Relaxed structures: Hf3ZrCN3

One point defect at a time was put into Hf3ZrCN3: C vacancy; N vacancy; O interstitial. The perfect cell has 32 atoms. Its lattice was held, and the atoms relaxed.

Hf3ZrCN3 (Pm-3m), relaxed in SG4 (VASP):
{"group": "Pm-3m", "cell": {"a": 4.533}, "sites": [["C", "1b", 0.5, 0.5, 0.5], ["Hf", "3c", 0, 0.5, 0.5], ["N", "3d", 0, 0, 0.5], ["Zr", "1a", 0, 0, 0]]}

A neutral C vacancy in Hf3ZrCN3 (Pm-3m), 32-atom cell, relaxed in r2SCAN (VASP):
{"group": "Im-3m", "cell": {"a": 9.122}, "sites": [["C", "6b", 0, 0, 0.5], ["Hf", "12d", 0, 0.25, 0.5], ["Hf", "12e", 0, 0, 0.2566], ["N", "24h", 0, 0.2494, 0.2494], ["Zr", "8c", 0.25, 0.25, 0.25]]}

A neutral C vacancy in Hf3ZrCN3 (Pm-3m), 32-atom cell, relaxed in PBEsol (VASP):
{"group": "Im-3m", "cell": {"a": 9.071}, "sites": [["C", "6b", 0, 0, 0.5], ["Hf", "12d", 0, 0.25, 0.5], ["Hf", "12e", 0, 0, 0.257], ["N", "24h", 0, 0.249, 0.249], ["Zr", "8c", 0.25, 0.25, 0.25]]}

A neutral C vacancy in Hf3ZrCN3 (Pm-3m), 32-atom cell, relaxed in SG4 (VASP):
{"group": "Im-3m", "cell": {"a": 9.067}, "sites": [["C", "6b", 0, 0, 0.5], ["Hf", "12d", 0, 0.25, 0.5], ["Hf", "12e", 0, 0, 0.2569], ["N", "24h", 0, 0.249, 0.249], ["Zr", "8c", 0.25, 0.25, 0.25]]}

A neutral N vacancy in Hf3ZrCN3 (Pm-3m), 32-atom cell, relaxed in r2SCAN (VASP):
{"group": "I4/mmm", "cell": {"a": 9.122, "c": 9.122}, "sites": [["C", "8h", 0.2499, 0.2499, 0], ["Hf", "8f", 0.25, 0.25, 0.25], ["Hf", "8i", 0, 0.2578, 0], ["Hf", "8j", 0, 0.2472, 0.5], ["N", "2b", 0, 0, 0.5], ["N", "4c", 0, 0.5, 0], ["N", "16n", 0, 0.2508, 0.2501], ["Zr", "4d", 0, 0.5, 0.25], ["Zr", "4e", 0, 0, 0.2525]]}

A neutral N vacancy in Hf3ZrCN3 (Pm-3m), 32-atom cell, relaxed in PBEsol (VASP):
{"group": "I4/mmm", "cell": {"a": 9.071, "c": 9.071}, "sites": [["C", "8h", 0.2493, 0.2493, 0], ["Hf", "8f", 0.25, 0.25, 0.25], ["Hf", "8i", 0, 0.2589, 0], ["Hf", "8j", 0, 0.2475, 0.5], ["N", "2b", 0, 0, 0.5], ["N", "4c", 0, 0.5, 0], ["N", "16n", 0, 0.2501, 0.2496], ["Zr", "4d", 0, 0.5, 0.25], ["Zr", "4e", 0, 0, 0.2552]]}

A neutral N vacancy in Hf3ZrCN3 (Pm-3m), 32-atom cell, relaxed in SG4 (VASP):
{"group": "I4/mmm", "cell": {"a": 9.067, "c": 9.067}, "sites": [["C", "8h", 0.2493, 0.2493, 0], ["Hf", "8f", 0.25, 0.25, 0.25], ["Hf", "8i", 0, 0.2587, 0], ["Hf", "8j", 0, 0.2476, 0.5], ["N", "2b", 0, 0, 0.5], ["N", "4c", 0, 0.5, 0], ["N", "16n", 0, 0.2502, 0.2497], ["Zr", "4d", 0, 0.5, 0.25], ["Zr", "4e", 0, 0, 0.2554]]}

A neutral O interstitial in Hf3ZrCN3 (Pm-3m), 32-atom cell, relaxed in r2SCAN (VASP):
{"group": "R3m", "cell": {"a": 12.9, "c": 7.9}, "sites": [["C", "3a", 0, 0, 0.4674], ["C", "9b", 0.002, 0.501, 0.4993], ["Hf", "9b", 0.084, 0.168, 0.6638], ["Hf", "9b", 0.1672, 0.0836, 0.3323], ["Hf", "18c", 0.0826, 0.4155, 0.6677], ["N", "9b", 0.0826, 0.1652, 0.1622], ["N", "9b", 0.191, 0.0955, 0.8456], ["N", "18c", 0.0014, 0.2492, 0.5026], ["O", "3a", 0, 0, 0.7511], ["Zr", "3a", 0, 0, 0.0051], ["Zr", "9b", 0.0023, 0.5011, 0.9984]]}

A neutral O interstitial in Hf3ZrCN3 (Pm-3m), 32-atom cell, relaxed in PBEsol (VASP):
{"group": "R3m", "cell": {"a": 12.829, "c": 7.856}, "sites": [["C", "3a", 0, 0, 0.4698], ["C", "9b", 0.0015, 0.5007, 0.4993], ["Hf", "9b", 0.0843, 0.1687, 0.6638], ["Hf", "9b", 0.1672, 0.0836, 0.3322], ["Hf", "18c", 0.0825, 0.4155, 0.6678], ["N", "9b", 0.0827, 0.1653, 0.1628], ["N", "9b", 0.1897, 0.0949, 0.8446], ["N", "18c", 0.0013, 0.2495, 0.5022], ["O", "3a", 0, 0, 0.7506], ["Zr", "3a", 0, 0, 0.0055], ["Zr", "9b", 0.0021, 0.501, 0.9985]]}

A neutral O interstitial in Hf3ZrCN3 (Pm-3m), 32-atom cell, relaxed in SG4 (VASP):
{"group": "R3m", "cell": {"a": 12.822, "c": 7.852}, "sites": [["C", "3a", 0, 0, 0.4703], ["C", "9b", 0.0014, 0.5007, 0.4993], ["Hf", "9b", 0.0843, 0.1687, 0.6639], ["Hf", "9b", 0.1672, 0.0836, 0.3322], ["Hf", "18c", 0.0826, 0.4156, 0.6678], ["N", "9b", 0.0827, 0.1653, 0.1629], ["N", "9b", 0.1896, 0.0948, 0.8443], ["N", "18c", 0.0013, 0.2495, 0.5022], ["O", "3a", 0, 0, 0.751], ["Zr", "3a", 0, 0, 0.0057], ["Zr", "9b", 0.0021, 0.501, 0.9985]]}
